Relaxed point defects in YTlTe2 (R-3m)

Each is one defect in a periodic cell, named by the atoms that it adds and removes. Nearby atoms may have rearranged, and its site needn't be the most stable one. Unless it was free, the lattice is the bulk crystal's, which may come from another functional.

One Te vacancy (Te23Tl12Y12, charge +2), relaxed in r2SCAN+rVV10:
47
Lattice="-8.8281 2.5484 -8.0863 -2.207 -8.9195 -8.0863 -11.0351 1.2742 8.0863" pbc="T T T"
Tl -11.04 -3.785 -12.297
Te -6.66 -6.365 -9.828
Te -13.253 -2.593 -9.829
Te -8.846 -2.582 -9.831
Y -17.684 -5.091 -8.116
Y -11.042 -1.287 -8.098
Y -13.467 -4.974 -7.936
Y -8.593 -4.959 -7.945
Te -8.905 -7.597 -6.448
Te -4.432 -7.629 -6.362
Te -11.033 -3.908 -6.448
Te -19.864 -3.823 -6.351
Te -8.823 -0.02 -6.363
Te -15.548 -3.77 -6.254
Te -6.507 -3.757 -6.272
Te -13.235 0.005 -6.329
Tl -11.06 1.26 -4.214
Tl -6.586 1.251 -4.216
Tl -15.436 -6.39 -4.019
Tl -11.03 -6.364 -4.048
Tl -6.644 -6.384 -4.045
Tl -13.205 -2.553 -4.032
Tl -8.85 -2.558 -4.042
Tl -4.351 -2.511 -3.978
Tl -15.438 1.311 -4.036
Tl -17.713 -2.581 -3.917
Te -13.238 -5.1 -1.775
Te -8.829 -5.096 -1.767
Te -15.417 -1.254 -1.783
Te -17.655 2.555 -1.776
Te -6.668 -1.255 -1.74
Te -2.208 -1.271 -1.736
Te -10.991 -1.239 -1.744
Te -13.189 2.57 -1.747
Y -11.049 -3.851 -0.03
Y -15.411 -3.814 -0.039
Y -6.626 -3.825 -0.03
Y -17.632 0.031 -0.039
Y -13.22 0.013 -0.014
Y -4.432 0.005 -0.009
Y -0.01 -0.004 -0.006
Y -8.837 -0.252 0.151
Te -10.983 1.306 1.675
Te -8.836 -2.66 1.83
Te -13.236 -2.561 1.757
Te -15.453 1.286 1.753
Tl -11.047 -1.253 4.071

One Y vacancy (Te24Tl12Y11, charge -3), relaxed in r2SCAN+rVV10:
47
Lattice="-8.8281 2.5484 -8.0863 -2.207 -8.9195 -8.0863 -11.0351 1.2742 8.0863" pbc="T T T"
Tl -11.041 -3.877 -12.277
Te -11.032 -6.374 -9.851
Te -6.624 -6.361 -9.862
Te -8.816 -2.56 -9.864
Te -13.246 -2.576 -9.842
Y -17.698 -5.095 -8.068
Y -13.235 -5.1 -8.092
Y -8.834 -5.102 -8.1
Y -11.007 -1.234 -8.114
Te -8.841 -7.651 -6.36
Te -11.045 -3.836 -6.362
Te -6.626 -3.825 -6.388
Te -13.234 0 -6.383
Te -4.466 -7.631 -6.325
Te -19.807 -3.792 -6.294
Te -15.413 -3.828 -6.34
Te -8.841 -0.056 -6.326
Tl -6.594 -6.376 -4.181
Tl -17.673 -2.564 -4.166
Tl -8.822 -2.524 -4.18
Tl -11.015 1.284 -4.19
Tl -6.669 1.29 -4.192
Tl -15.391 -6.385 -3.901
Tl -11.048 -6.378 -3.903
Tl -13.241 -2.569 -3.914
Tl -4.388 -2.531 -3.927
Tl -15.467 1.282 -3.914
Te -13.22 -5.037 -1.768
Te -6.649 -1.267 -1.753
Te -2.255 -1.304 -1.798
Te -17.592 2.535 -1.769
Te -8.826 -5.095 -1.709
Te -15.436 -1.268 -1.705
Te -11.017 -1.258 -1.733
Te -13.221 2.557 -1.736
Y -15.416 -3.872 -0.003
Y -11.054 -3.86 0.02
Y -6.616 -3.822 -0.004
Y -13.227 0.008 0.006
Y -8.826 0.004 -0.002
Y -4.364 0 -0.025
Y -17.68 0.052 -0.004
Te -8.813 -2.519 1.748
Te -13.246 -2.535 1.772
Te -15.437 1.265 1.768
Te -11.028 1.278 1.757
Tl -11.02 -1.216 4.184

One Tl vacancy (Te24Tl11Y12, charge -1), relaxed in r2SCAN+rVV10:
47
Lattice="-8.8281 2.5484 -8.0863 -2.207 -8.9195 -8.0863 -11.0351 1.2742 8.0863" pbc="T T T"
Tl -11.038 -3.818 -12.133
Te -11.028 -6.376 -9.859
Te -13.247 -2.556 -9.851
Te -6.609 -6.374 -9.85
Te -8.819 -2.546 -9.849
Y -17.664 -5.099 -8.101
Y -13.227 -5.104 -8.085
Y -8.826 -5.102 -8.088
Y -11.041 -1.308 -8.076
Te -6.612 -3.82 -6.354
Te -4.422 -7.651 -6.333
Te -8.853 -7.634 -6.343
Te -11.031 -3.858 -6.342
Te -19.863 -3.827 -6.325
Te -15.446 -3.83 -6.344
Te -13.253 -0.011 -6.342
Te -8.832 -0.01 -6.334
Tl -6.705 -6.374 -4.056
Tl -13.204 -2.617 -4.051
Tl -11.046 1.262 -4.056
Tl -6.614 1.26 -4.05
Tl -15.365 -6.378 -4.045
Tl -8.871 -2.626 -4.043
Tl -4.412 -2.554 -4.048
Tl -17.641 -2.546 -4.041
Tl -15.487 1.337 -4.047
Te -13.215 -5.117 -1.754
Te -8.853 -5.115 -1.75
Te -15.434 -1.273 -1.756
Te -11.032 -1.276 -1.754
Te -6.624 -1.285 -1.764
Te -13.238 2.548 -1.754
Te -17.656 2.578 -1.755
Te -2.212 -1.281 -1.743
Y -15.418 -3.835 -0.019
Y -11.038 -3.836 -0.014
Y -6.641 -3.841 -0.023
Y -17.646 0.027 -0.022
Y -13.217 0.011 0.012
Y -8.823 0.005 0.003
Y -4.441 0.005 0.011
Te -8.829 -2.554 1.742
Te -11.005 1.286 1.741
Te -13.234 -2.546 1.754
Te -15.439 1.272 1.754
Tl -10.989 -1.207 4.045
Y -11.033 1.272 8.079

One interstitial Te atom (Te25Tl12Y12, charge -2), relaxed in r2SCAN+rVV10:
49
Lattice="-8.8281 2.5484 -8.0863 -2.207 -8.9195 -8.0863 -11.0351 1.2742 8.0863" pbc="T T T"
Y -11.016 -6.358 -16.019
Tl -10.971 -3.762 -12.171
Te -11.011 -6.351 -10
Te -13.143 -2.507 -9.887
Te -6.7 -6.418 -9.792
Te -8.9 -2.572 -9.786
Y -17.648 -5.06 -8.196
Y -13.212 -5.074 -8.239
Y -4.455 -5.139 -8.152
Y -8.908 -5.134 -8.097
Y -6.666 -1.282 -8.128
Y -11.042 -1.281 -7.944
Te -6.706 -3.876 -6.454
Te -15.427 -3.744 -6.548
Te -8.88 -7.646 -6.301
Te -11.067 -3.858 -6.297
Te -19.759 -3.759 -6.343
Te -13.336 -0.048 -6.255
Te -4.419 -7.6 -6.245
Te -8.795 -0.025 -6.239
Tl -15.512 -5.947 -4.059
Tl -4.693 -2.701 -4.086
Tl -17.571 -2.498 -4.054
Tl -6.559 1.307 -4.086
Tl -11.127 -6.43 -4.021
Tl -6.608 -6.389 -4.044
Tl -13.323 -2.616 -4.011
Tl -8.833 -2.531 -4.038
Tl -15.559 1.241 -4.014
Tl -11.08 1.253 -4.048
Te -8.806 -5.095 -1.895
Te -13.257 -5.2 -1.763
Te -11.11 -1.24 -1.756
Te -6.543 -1.202 -1.798
Te -13.252 2.466 -1.753
Te -15.405 -1.242 -1.689
Te -17.728 2.59 -1.726
Te -2.206 -1.266 -1.308
Y -8.8 0.023 -0.15
Y -11.009 -3.85 -0.136
Y -6.569 -3.791 -0.148
Y -4.431 0.005 0.144
Y -13.22 0.002 0.368
Te -8.764 -2.575 1.519
Te -10.746 1.448 1.545
Te -13.238 -2.852 1.565
Te -15.684 1.424 1.604
Te -13.122 0.01 3.475
Tl -10.609 -1.529 4.048

One interstitial Te atom (Te25Tl12Y12, charge -1, atomic moments summing to 0.6 μB), relaxed in r2SCAN+rVV10:
49
Lattice="-8.8281 2.5484 -8.0863 -2.207 -8.9195 -8.0863 -11.0351 1.2742 8.0863" pbc="T T T"
Tl -10.963 -3.825 -12.157
Te -10.999 -6.341 -9.972
Te -13.182 -2.429 -10.001
Te -6.772 -6.357 -9.664
Te -8.906 -2.662 -9.652
Y -13.268 -4.951 -8.348
Y -17.691 -5.09 -8.185
Y -4.477 -5.115 -8.041
Y -11.08 -1.28 -7.974
Y -6.669 -1.308 -8.024
Y -8.869 2.533 -7.991
Y -8.945 -5.154 -7.922
Te -15.444 -3.761 -6.564
Te -19.818 -3.791 -6.372
Te -8.906 -7.751 -6.29
Te -4.438 -7.651 -6.254
Te -11.173 -3.83 -6.276
Te -6.666 -3.845 -6.252
Te -13.359 -0.056 -6.3
Te -8.852 -0.007 -6.248
Tl -4.198 -2.445 -4.183
Tl -6.664 -6.428 -4.057
Tl -8.896 -2.553 -4.053
Tl -6.601 1.342 -4.073
Tl -11.292 -6.518 -4.014
Tl -15.744 -5.763 -4.006
Tl -13.361 -2.576 -3.998
Tl -17.651 -2.537 -3.954
Tl -15.534 1.196 -3.999
Tl -11.102 1.247 -4.034
Te -8.884 -5.138 -1.897
Te -6.479 -1.283 -1.927
Te -11.139 -1.277 -1.779
Te -13.302 2.464 -1.765
Te -13.35 -5.165 -1.744
Te -17.747 2.51 -1.711
Te -15.444 -1.258 -1.622
Te -2.253 -1.295 -1.488
Y -8.714 -0.089 -0.28
Y -6.607 -3.815 -0.195
Y -11.063 -3.867 -0.13
Y -4.446 -0.022 0.102
Y -13.156 0.038 0.31
Te -10.635 1.504 1.276
Te -8.784 -2.577 1.477
Te -13.226 -2.746 1.671
Te -15.594 1.378 1.696
Te -12.368 0.432 3.429
Tl -10.509 -1.846 4.115

One interstitial Y atom (Te24Tl12Y13, charge +2, atomic moments summing to 0.6 μB), relaxed in r2SCAN+rVV10:
49
Lattice="-8.8281 2.5484 -8.0863 -2.207 -8.9195 -8.0863 -11.0351 1.2742 8.0863" pbc="T T T"
Tl -11.048 -3.862 -12.152
Te -11.047 -6.379 -9.844
Te -6.659 -6.366 -9.832
Te -13.236 -2.563 -9.847
Te -8.84 -2.583 -9.836
Y -22.027 -5.074 -8.08
Y -17.614 -5.052 -8.125
Y -13.252 -5.102 -8.114
Y -8.879 -5.126 -8.075
Y -4.442 -5.096 -8.113
Y -11.029 -1.305 -8.073
Y -6.632 -1.305 -8.11
Te -4.408 -7.644 -6.376
Te -19.837 -3.809 -6.368
Te -15.439 -3.808 -6.354
Te -6.643 -3.84 -6.36
Te -13.223 0.008 -6.364
Te -8.822 0.002 -6.374
Te -8.854 -7.664 -6.344
Te -11.063 -3.838 -6.34
Tl -6.638 -6.422 -4.095
Tl -17.674 -2.555 -4.074
Tl -13.209 -2.486 -4.061
Tl -8.882 -2.539 -4.092
Tl -15.377 1.27 -4.061
Tl -11.015 1.284 -4.078
Tl -6.662 1.283 -4.066
Tl -11.015 -6.363 -4.03
Tl -15.432 -5.838 -3.879
Tl -4.891 -2.819 -3.907
Te -8.802 -5.083 -1.779
Te -15.491 -1.301 -1.816
Te -10.998 -1.283 -1.802
Te -6.633 -1.261 -1.76
Te -2.199 -1.271 -1.752
Te -13.229 2.587 -1.804
Te -13.22 -5.06 -1.742
Te -17.612 2.54 -1.737
Y -13.257 -0.004 -0.187
Y -10.977 -3.81 -0.036
Y -6.596 -3.807 -0.007
Y -8.84 -0.005 -0.028
Y -4.437 0.017 0.012
Te -13.239 -2.54 1.715
Te -8.811 -2.544 1.734
Te -15.443 1.273 1.715
Te -11.061 1.258 1.733
Y -13.263 -0.011 3.35
Tl -10.567 -1.51 4.21

One interstitial Tl atom (Te24Tl13Y12, charge +3), loosely relaxed in r2SCAN+rVV10:
49
Lattice="-8.8281 2.5484 -8.0863 -2.207 -8.9195 -8.0863 -11.0351 1.2742 8.0863" pbc="T T T"
Tl -10.985 -3.914 -12.192
Te -11.116 -6.418 -9.862
Te -6.66 -6.396 -9.899
Te -8.871 -2.574 -9.901
Te -13.198 -2.669 -9.835
Y -17.616 -5.006 -8.295
Y -8.928 -5.156 -8.212
Y -21.968 -5.035 -8.082
Y -15.467 -1.281 -8.054
Y -13.279 -5.189 -8.011
Y -10.978 -1.305 -8.042
Te -6.683 -3.851 -6.46
Te -8.853 -7.624 -6.363
Te -4.377 -7.623 -6.398
Te -11.029 -3.856 -6.364
Te -19.776 -3.773 -6.439
Te -15.491 -3.835 -6.384
Te -13.24 0.001 -6.409
Te -8.788 0.024 -6.396
Tl -4.36 -2.516 -5.482
Tl -6.596 -6.429 -4.158
Tl -8.862 -2.496 -4.159
Tl -11.039 -6.373 -4.108
Tl -15.476 -6.311 -4.062
Tl -17.645 -2.545 -4.071
Tl -13.246 -2.536 -4.104
Tl -15.445 1.263 -4.104
Tl -11.043 1.27 -4.141
Tl -6.673 1.363 -4.106
Tl -4.455 -2.573 -2.742
Te -8.731 -5.041 -1.912
Te -13.222 -5.12 -1.85
Te -15.451 -1.278 -1.802
Te -10.996 -1.245 -1.84
Te -6.703 -1.174 -1.757
Te -17.668 2.58 -1.847
Te -13.198 2.564 -1.838
Te -2.146 -1.24 -1.743
Y -15.455 -3.888 -0.166
Y -10.939 -3.832 -0.21
Y -17.718 0.029 -0.17
Y -13.219 0.012 -0.169
Y -4.414 0.063 0.041
Y -8.92 0.01 0.073
Te -13.155 -2.652 1.623
Te -15.501 1.4 1.616
Te -8.863 -2.579 1.706
Te -11.13 1.215 1.781
Tl -10.996 -1.327 4.03

One interstitial Tl atom (Te24Tl13Y12, charge +2, atomic moments summing to 0.7 μB), loosely relaxed in r2SCAN+rVV10:
49
Lattice="-8.8281 2.5484 -8.0863 -2.207 -8.9195 -8.0863 -11.0351 1.2742 8.0863" pbc="T T T"
Tl -11.009 -3.868 -12.193
Te -11.128 -6.423 -9.875
Te -6.657 -6.398 -9.907
Te -8.87 -2.567 -9.907
Te -13.212 -2.724 -9.778
Y -17.622 -4.999 -8.299
Y -8.937 -5.16 -8.226
Y -21.962 -5.033 -8.074
Y -15.468 -1.285 -8.058
Y -10.982 -1.304 -8.059
Y -13.278 -5.195 -8.004
Te -6.739 -3.89 -6.511
Te -8.852 -7.623 -6.357
Te -4.376 -7.618 -6.392
Te -11.027 -3.853 -6.358
Te -19.771 -3.77 -6.427
Te -15.493 -3.833 -6.371
Te -13.236 0.003 -6.414
Te -8.785 0.018 -6.392
Tl -4.375 -2.525 -5.499
Tl -6.573 -6.404 -4.151
Tl -8.831 -2.493 -4.151
Tl -11.036 -6.371 -4.108
Tl -15.496 -6.337 -4.065
Tl -17.649 -2.546 -4.073
Tl -13.248 -2.537 -4.107
Tl -15.446 1.263 -4.107
Tl -11.041 1.27 -4.14
Tl -6.646 1.32 -4.107
Tl -4.449 -2.568 -2.724
Te -13.221 -5.121 -1.859
Te -8.72 -5.037 -1.927
Te -17.669 2.579 -1.856
Te -15.453 -1.278 -1.798
Te -11.003 -1.244 -1.847
Te -13.199 2.559 -1.847
Te -6.759 -1.16 -1.691
Te -2.088 -1.206 -1.702
Y -15.448 -3.884 -0.154
Y -10.933 -3.842 -0.213
Y -17.709 0.03 -0.155
Y -13.22 0.013 -0.158
Y -4.414 0.062 0.028
Y -8.93 0.019 0.082
Te -13.099 -2.661 1.564
Te -15.479 1.454 1.561
Te -8.858 -2.581 1.716
Te -11.14 1.212 1.798
Tl -11.031 -1.331 4.024

Te in place of one Y atom (Te25Tl12Y11, charge -3), relaxed in r2SCAN+rVV10:
48
Lattice="-8.8281 2.5484 -8.0863 -2.207 -8.9195 -8.0863 -11.0351 1.2742 8.0863" pbc="T T T"
Tl -11.001 -3.911 -12.193
Te -11.029 -6.429 -9.857
Te -6.597 -6.375 -9.886
Te -13.274 -2.643 -9.851
Te -8.783 -2.591 -9.878
Y -10.999 -1.291 -8.155
Y -13.218 -5.148 -8.09
Y -8.816 -5.139 -8.124
Y -15.463 -1.307 -8.087
Y -6.652 -1.231 -8.073
Y -17.662 -5.148 -8.002
Te -13.217 0.023 -6.485
Te -8.783 -7.708 -6.433
Te -11.031 -3.868 -6.368
Te -6.633 -3.87 -6.42
Te -15.349 -3.852 -6.314
Te -8.871 -0.084 -6.325
Te -19.575 -3.835 -6.065
Te -4.743 -7.676 -5.898
Tl -8.831 -2.567 -4.162
Tl -10.868 -6.483 -4.052
Tl -17.494 -2.529 -4.083
Tl -13.253 -2.191 -4.146
Tl -6.669 1.192 -4.145
Tl -15.405 -6.444 -3.986
Tl -6.835 -6.269 -3.966
Tl -4.486 -2.652 -3.978
Tl -11.033 1.111 -4.038
Tl -15.484 1.261 -3.924
Te -13.026 -4.731 -2.341
Te -2.328 -1.465 -1.937
Te -6.624 -1.306 -1.734
Te -17.571 2.535 -1.743
Te -13.219 2.509 -1.716
Te -8.889 -5.143 -1.609
Te -11.019 -1.367 -1.645
Te -15.416 -1.278 -1.641
Te -13.814 -6.361 -0.089
Y -4.254 0.009 -0.082
Y -15.379 -3.927 -0.002
Y -8.814 -0.063 0.005
Y -13.203 -0.041 0.046
Y -11.232 -4.062 0.067
Te -8.853 -2.594 1.723
Te -13.255 -2.558 1.821
Te -15.431 1.203 1.801
Te -10.992 1.243 1.778
Tl -10.96 -1.26 4.153

Te in place of one Y atom (Te25Tl12Y11, charge -2, atomic moments summing to 0.6 μB), relaxed in r2SCAN+rVV10:
48
Lattice="-8.8281 2.5484 -8.0863 -2.207 -8.9195 -8.0863 -11.0351 1.2742 8.0863" pbc="T T T"
Tl -11.028 -3.886 -12.152
Te -11.02 -6.425 -9.858
Te -6.565 -6.397 -9.857
Te -13.26 -2.616 -9.857
Te -8.799 -2.595 -9.881
Y -17.647 -5.164 -8.063
Y -13.217 -5.142 -8.102
Y -8.806 -5.141 -8.113
Y -15.48 -1.331 -8.096
Y -10.994 -1.269 -8.136
Y -6.649 -1.252 -8.084
Te -8.828 -7.699 -6.394
Te -11.034 -3.863 -6.371
Te -6.604 -3.873 -6.409
Te -13.245 -0.01 -6.449
Te -15.377 -3.866 -6.328
Te -8.851 -0.068 -6.33
Te -19.585 -3.824 -6.086
Te -4.749 -7.667 -6.033
Tl -8.836 -2.57 -4.193
Tl -13.251 -2.256 -4.17
Tl -10.942 -6.488 -4.053
Tl -11.007 1.131 -4.073
Tl -6.651 1.174 -4.122
Tl -15.458 -6.473 -4.032
Tl -6.794 -6.278 -3.977
Tl -17.508 -2.527 -4.042
Tl -4.436 -2.587 -3.95
Tl -15.488 1.265 -3.911
Te -13.142 -4.763 -2.257
Te -2.287 -1.354 -1.832
Te -6.667 -1.333 -1.758
Te -8.902 -5.146 -1.664
Te -11.026 -1.356 -1.693
Te -15.42 -1.313 -1.663
Te -17.586 2.529 -1.743
Te -13.207 2.51 -1.748
Y -4.399 -0.044 -0.089
Y -15.34 -3.951 0.031
Y -8.837 -0.062 -0.001
Y -13.21 -0.039 0.02
Te -13.491 -6.388 0.068
Y -11.18 -3.98 0.077
Te -8.849 -2.598 1.73
Te -13.244 -2.538 1.825
Te -15.438 1.208 1.764
Te -11.012 1.245 1.758
Tl -10.985 -1.243 4.167

Te in place of one Tl atom (Te25Tl11Y12, charge +1), loosely relaxed in r2SCAN+rVV10:
48
Lattice="-8.8281 2.5484 -8.0863 -2.207 -8.9195 -8.0863 -11.0351 1.2742 8.0863" pbc="T T T"
Tl -11.036 -3.84 -12.147
Te -11.019 -6.391 -9.863
Te -6.548 -6.386 -9.875
Te -13.2 -2.582 -9.832
Te -8.839 -2.58 -9.798
Y -8.774 -5.183 -8.131
Y -13.193 -5.097 -8.092
Y -17.65 -5.015 -8.137
Y -15.441 -1.323 -8.124
Y -11.03 -1.289 -8.054
Y -6.666 -1.31 -8.071
Y -2.27 -8.816 -8.045
Y -4.489 -5.052 -7.975
Te -8.684 -7.716 -6.473
Te -13.241 -0.046 -6.352
Te -8.812 0.042 -6.378
Te -4.466 -7.635 -6.276
Te -15.426 -3.856 -6.35
Te -19.856 -3.813 -6.341
Te -6.702 -3.755 -6.286
Te -10.981 -4.02 -6.234
Te -11.365 -6.565 -4.194
Tl -17.641 -2.591 -4.084
Tl -4.38 -2.521 -4.072
Tl -15.436 1.347 -4.119
Tl -11.059 1.274 -4.052
Tl -15.28 -6.358 -3.953
Tl -6.733 -6.367 -4.026
Tl -13.207 -2.594 -4.006
Tl -8.891 -2.471 -4.014
Tl -6.606 1.288 -4.033
Te -17.748 2.853 -1.971
Te -8.922 -5.042 -1.808
Te -6.546 -1.343 -1.829
Te -2.13 -1.344 -1.764
Te -15.499 -1.242 -1.751
Te -13.205 2.541 -1.7
Te -13.357 -4.951 -1.553
Te -11.062 -1.181 -1.644
Y -8.659 -0.068 -0.086
Y -4.336 -0.055 -0.067
Y -13.386 -0.016 -0.027
Y -11.053 -3.765 0.052
Te -8.767 -2.567 1.73
Te -15.505 1.352 1.68
Te -13.25 -2.473 1.796
Te -10.749 1.211 1.856
Tl -11.012 -1.433 4.067

Y in place of one Te atom (Te23Tl12Y13, charge +1), relaxed in r2SCAN+rVV10:
48
Lattice="-8.8281 2.5484 -8.0863 -2.207 -8.9195 -8.0863 -11.0351 1.2742 8.0863" pbc="T T T"
Tl -10.436 -3.66 -12.181
Y -13.106 -5.169 -11.462
Te -6.631 -6.385 -9.821
Te -13.151 -2.634 -9.792
Te -8.753 -2.546 -9.746
Y -17.579 -5.148 -8.062
Y -15.423 -1.299 -8.085
Y -8.707 -5.047 -8.005
Y -10.97 -1.275 -8.01
Y -13.239 -5.08 -7.875
Te -8.838 -7.668 -6.384
Te -4.385 -7.678 -6.353
Te -19.779 -3.932 -6.313
Te -10.943 -3.855 -6.309
Te -15.448 -3.822 -6.274
Te -6.508 -3.805 -6.345
Te -13.233 -0.023 -6.335
Te -8.683 -0.033 -6.338
Tl -7.023 -6.164 -4.181
Tl -10.88 0.668 -4.118
Tl -15.456 -6.406 -4.021
Tl -11.017 -6.395 -4.024
Tl -17.6 -2.578 -3.967
Tl -13.181 -2.598 -4.044
Tl -8.781 -2.615 -4.042
Tl -4.34 -2.518 -3.996
Tl -15.385 1.267 -4.023
Tl -7.154 1.595 -3.642
Te -15.354 -1.29 -1.779
Te -6.636 -1.281 -1.76
Te -17.576 2.541 -1.774
Te -13.192 -5.141 -1.729
Te -8.795 -5.137 -1.691
Te -10.976 -1.357 -1.676
Te -2.157 -1.307 -1.702
Te -13.096 2.52 -1.727
Y -15.384 -3.833 -0.036
Y -17.508 0.031 -0.023
Y -13.184 -0.028 0.047
Y -4.43 -0.048 -0.028
Y -19.782 3.775 0.006
Y -11.01 -3.905 0.066
Y -8.818 -0.107 0.057
Te -13.228 -2.583 1.769
Te -8.779 -2.578 1.798
Te -10.967 1.224 1.781
Te -15.38 1.257 1.78
Tl -10.996 -1.282 4.065

Y in place of one Te atom (Te23Tl12Y13, charge +3), relaxed in r2SCAN+rVV10:
48
Lattice="-8.8281 2.5484 -8.0863 -2.207 -8.9195 -8.0863 -11.0351 1.2742 8.0863" pbc="T T T"
Tl -10.497 -3.826 -12.106
Y -13.273 -5.078 -11.461
Te -6.604 -6.403 -9.82
Te -13.188 -2.629 -9.779
Te -8.757 -2.553 -9.825
Y -8.694 -5.044 -8.053
Y -17.608 -5.122 -8.032
Y -15.43 -1.281 -8.033
Y -10.956 -1.279 -8.047
Y -13.23 -5.093 -7.808
Te -4.38 -7.677 -6.354
Te -8.861 -7.643 -6.421
Te -6.55 -3.808 -6.354
Te -19.797 -3.857 -6.31
Te -10.93 -3.859 -6.333
Te -15.44 -3.829 -6.253
Te -8.738 -0.05 -6.338
Te -13.174 -0.035 -6.316
Tl -7.086 -6.121 -4.251
Tl -15.397 1.251 -4.089
Tl -15.441 -6.419 -3.999
Tl -11.052 -6.393 -3.993
Tl -13.181 -2.596 -4.028
Tl -8.772 -2.596 -4
Tl -4.337 -2.503 -4.031
Tl -10.737 0.809 -4.031
Tl -17.553 -2.581 -3.941
Tl -6.872 1.44 -3.846
Te -13.213 -5.14 -1.734
Te -8.785 -5.131 -1.704
Te -15.345 -1.27 -1.75
Te -10.996 -1.311 -1.724
Te -6.62 -1.299 -1.732
Te -2.16 -1.305 -1.712
Te -17.563 2.546 -1.748
Te -13.119 2.517 -1.698
Y -11.025 -3.882 0.014
Y -15.381 -3.819 -0.036
Y -4.415 -0.059 -0.022
Y -17.532 0.026 -0.02
Y -19.782 3.773 -0.014
Y -13.194 -0.062 0.097
Y -8.822 -0.139 0.063
Te -13.205 -2.622 1.806
Te -8.816 -2.596 1.789
Te -10.964 1.221 1.785
Te -15.412 1.265 1.794
Tl -10.993 -1.269 4.091

Y in place of one Te atom (Te23Tl12Y13, charge +5), loosely relaxed in r2SCAN+rVV10:
48
Lattice="-8.8281 2.5484 -8.0863 -2.207 -8.9195 -8.0863 -11.0351 1.2742 8.0863" pbc="T T T"
Tl -10.585 -3.694 -12.348
Y -13.401 -4.978 -11.549
Te -6.601 -6.401 -9.776
Te -8.794 -2.597 -9.837
Te -13.163 -2.671 -9.748
Y -17.634 -5.115 -8.048
Y -8.571 -4.982 -7.959
Y -15.447 -1.3 -8.039
Y -10.923 -1.296 -8.038
Y -13.375 -5.005 -7.647
Te -4.379 -7.672 -6.384
Te -8.88 -7.61 -6.42
Te -10.926 -3.89 -6.345
Te -19.798 -3.846 -6.324
Te -6.482 -3.785 -6.251
Te -13.162 -0.054 -6.293
Te -8.728 -0.037 -6.331
Te -15.554 -3.778 -6.179
Tl -7.181 -6.144 -4.266
Tl -10.932 0.857 -4.312
Tl -15.406 1.247 -4.064
Tl -6.474 1.232 -4.137
Tl -15.426 -6.437 -3.952
Tl -11.093 -6.398 -3.988
Tl -13.188 -2.614 -3.967
Tl -8.786 -2.54 -3.981
Tl -4.295 -2.5 -3.96
Tl -17.602 -2.599 -3.845
Te -8.774 -5.132 -1.754
Te -17.552 2.531 -1.751
Te -13.22 -5.134 -1.737
Te -15.34 -1.26 -1.738
Te -10.96 -1.256 -1.736
Te -6.624 -1.304 -1.688
Te -2.158 -1.308 -1.685
Te -13.056 2.532 -1.667
Y -11.023 -3.882 -0.031
Y -15.373 -3.804 -0.041
Y -4.419 -0.061 -0.013
Y -17.549 0.013 -0.032
Y -19.766 3.77 -0.035
Y -13.16 -0.068 0.073
Y -8.815 -0.282 0.174
Te -13.176 -2.622 1.82
Te -15.389 1.248 1.772
Te -10.951 1.231 1.76
Te -8.811 -2.695 1.851
Tl -10.976 -1.242 4.138

Y in place of one Te atom (Te23Tl12Y13, charge -1), relaxed in r2SCAN+rVV10:
48
Lattice="-8.8281 2.5484 -8.0863 -2.207 -8.9195 -8.0863 -11.0351 1.2742 8.0863" pbc="T T T"
Tl -10.368 -3.946 -11.965
Y -13.16 -5.114 -11.458
Tl -11.01 -6.418 -9.923
Te -6.531 -6.448 -9.882
Te -13.181 -2.568 -9.837
Te -8.667 -2.552 -9.816
Y -8.811 -5.223 -8.236
Y -17.569 -5.129 -8.098
Y -10.921 -1.285 -8.083
Y -13.093 -5.168 -7.945
Te -8.754 -7.699 -6.359
Te -4.321 -7.708 -6.406
Te -19.774 -3.925 -6.357
Te -6.561 -3.867 -6.419
Te -15.388 -3.835 -6.354
Te -13.172 -0.048 -6.401
Te -8.678 -0.04 -6.392
Te -10.879 -3.832 -6.344
Tl -6.971 -6.177 -4.261
Tl -15.428 -6.421 -4.065
Tl -11.014 -6.418 -4.089
Tl -17.554 -2.638 -4.098
Tl -13.131 -2.564 -4.123
Tl -4.36 -2.553 -4.098
Tl -8.673 -2.523 -4.078
Tl -15.361 1.218 -4.117
Tl -10.58 0.773 -3.925
Te -13.161 -5.153 -1.789
Te -8.766 -5.13 -1.784
Te -15.352 -1.31 -1.811
Te -6.525 -1.281 -1.822
Te -2.116 -1.325 -1.783
Te -17.556 2.521 -1.804
Te -13.192 2.529 -1.777
Te -10.96 -1.405 -1.738
Y -15.386 -3.866 -0.081
Y -4.363 -0.069 -0.08
Y -8.753 0.011 -0.107
Y -19.741 3.767 -0.051
Y -10.974 -3.915 0.017
Y -6.577 -3.806 -0.034
Y -13.176 -0.064 -0.011
Y -17.509 -0.009 -0.027
Te -13.185 -2.599 1.688
Te -8.762 -2.569 1.723
Te -10.973 1.168 1.744
Te -15.353 1.252 1.714
Tl -10.993 -1.382 3.984
